Relaxed surfaces of La3Rh2Ge4 (C2/m)

Miller indices refer to the conventional cell with roughly a = 11.5 Å, b = 4.4 Å, c = 8.5 Å, beta = 109.4°. A slab's termination, or an adsorbate's site, needn't be the most stable one. Unless it was free, the lattice is the bulk crystal's, which may come from another functional.

A (001) slab (8 Ge, 6 La and 4 Rh atoms), relaxed in r2SCAN with the first 6 atoms held:
18
Lattice="4.3148 0 0 -2.1574 5.8171 0 0 0 29.7448" pbc="T T F"
Ge 2.157 2.82 13.284
Rh 0 1.682 13.508
La 0 5.163 13.922
Ge 0 0.677 15.823
La 2.157 2.95 16.427
Ge 0 5.222 17.031
Ge 0 3.309 7.825
La 0 0.161 8.428
Ge 2.157 2.364 9.037
La 0 3.621 10.926
Rh 2.157 1.281 11.344
Ge 0 0.139 11.546
La 0 0.746 18.939
Rh 0 4.216 19.372
Ge 2.157 3.073 19.539
Rh 2.157 4.825 21.268
Ge 2.157 0.171 21.449
La 0 2.855 22.021

A (100) slab (24 Ge, 18 La and 12 Rh atoms), relaxed in r2SCAN:
54
Lattice="8.5013 0 0 0 8.6297 0 0 0 32.0685" pbc="T T F"
La 8.282 0 8.29
Ge 5.458 0 8.946
Ge 5.722 4.315 9.045
La 3.281 2.152 9.096
La 3.282 6.479 9.096
Ge 0.25 2.343 9.964
Ge 0.252 6.291 9.968
Rh 6.205 2.15 10.062
Rh 6.206 6.48 10.062
Ge 1.743 0.001 10.899
Ge 1.745 4.314 11.014
Rh 4.244 0.001 11.125
Rh 4.251 4.316 11.054
La 7.366 0.001 12.027
La 7.349 4.315 12.043
Ge 4.88 2.16 12.142
Ge 4.88 6.472 12.14
La 1.977 2.151 13.304
La 1.976 6.479 13.299
La 5.065 0.001 14.524
Ge 7.562 2.157 14.474
La 5.067 4.313 14.546
Ge 7.558 6.472 14.481
Rh 8.143 0 15.475
Rh 8.138 4.314 15.485
Ge 2.157 4.319 15.629
Ge 2.162 8.625 15.651
Ge 3.729 2.153 16.439
Ge 3.724 6.477 16.418
Rh 6.25 2.158 16.583
Rh 6.245 6.472 16.593
La 0.819 2.159 17.522
La 0.821 6.471 17.545
Ge 6.829 0 17.587
Ge 6.825 4.315 17.595
La 3.909 4.321 18.764
La 3.91 8.623 18.769
Ge 1.007 0 19.928
Ge 1.006 4.313 19.926
La 7.039 2.157 20.026
La 7.021 6.472 20.041
Rh 1.642 6.471 20.943
Rh 1.635 2.156 21.014
Ge 4.141 2.158 21.054
Ge 4.144 6.471 21.17
Rh 8.182 4.322 22.006
Rh 8.182 8.622 22.007
Ge 5.634 0.181 22.101
Ge 5.636 4.13 22.105
Ge 0.164 2.157 23.023
La 2.605 4.321 22.972
La 2.605 8.623 22.973
Ge 0.428 6.472 23.122
La 6.106 6.472 23.778

A (20-1) slab (12 Ge, 9 La and 6 Rh atoms), relaxed in r2SCAN:
27
Lattice="4.3148 0 0 2.1574 8.5294 0 0 0 31.5861" pbc="T T F"
La 4.315 3.545 7.964
Ge 2.157 1.456 8.476
Ge 2.157 5.426 9.376
La 2.157 8.448 10.178
Rh 2.157 3.16 10.264
Rh 4.315 5.301 10.565
Ge 4.315 2.931 11.35
Ge 4.315 7.196 12.227
La 2.157 4.953 12.875
La 2.157 1.577 13.26
Ge 2.157 7.878 13.867
Ge 4.315 3.518 14.83
Rh 4.315 1.162 15.608
La 4.315 6.518 15.793
Rh 2.157 3.344 15.978
Ge 2.157 0.988 16.756
Ge 2.157 5.157 17.719
La 4.315 2.929 18.326
La 2.157 8.082 18.711
Ge 4.315 5.839 19.359
Ge 2.157 1.575 20.236
Rh 4.315 7.735 21.021
Rh 4.315 1.346 21.323
La 2.157 4.588 21.408
Ge 2.157 7.609 22.21
Ge 4.315 3.05 23.11
La 2.157 0.961 23.622

A (31-1) slab (16 Ge, 12 La and 8 Rh atoms), relaxed in r2SCAN:
36
Lattice="8.7022 0 0 3.5763 8.0383 0 0 0 25.7957" pbc="T T F"
La 5.49 2.381 8.175
Rh 2.394 2.729 8.38
Ge 8.721 3.164 8.353
Ge 9.184 7.436 8.505
La 8.674 0.029 8.745
Ge 3.159 0.433 8.749
Ge 3.574 4.853 8.802
La 6.675 5.504 9.029
Rh 9.856 5.196 9.222
Rh 7.871 3.083 10.705
La 2.408 2.702 11.056
Ge 5.531 3.424 11.233
Ge 5.938 7.621 11.23
La 5.485 0.279 11.539
Ge 8.968 5.154 11.506
Ge 8.61 0.877 11.694
La 3.431 5.833 11.936
Rh 6.649 5.445 12.231
Rh 4.704 3.403 13.564
La 7.923 3.014 13.86
Ge 11.445 7.971 14.102
La 2.292 0.53 14.256
Ge 2.386 3.693 14.29
Ge 5.415 1.227 14.566
Ge 5.823 5.424 14.562
La 8.945 6.146 14.74
Rh 3.483 5.765 15.09
Rh 10.2 3.652 16.574
La 4.678 3.343 16.767
Ge 4.618 0.376 17.046
Ge 7.779 3.994 16.994
La 7.805 0.78 17.051
Ge 2.169 1.412 17.29
Ge 2.632 5.683 17.442
Rh 8.959 6.118 17.416
La 5.863 6.466 17.621
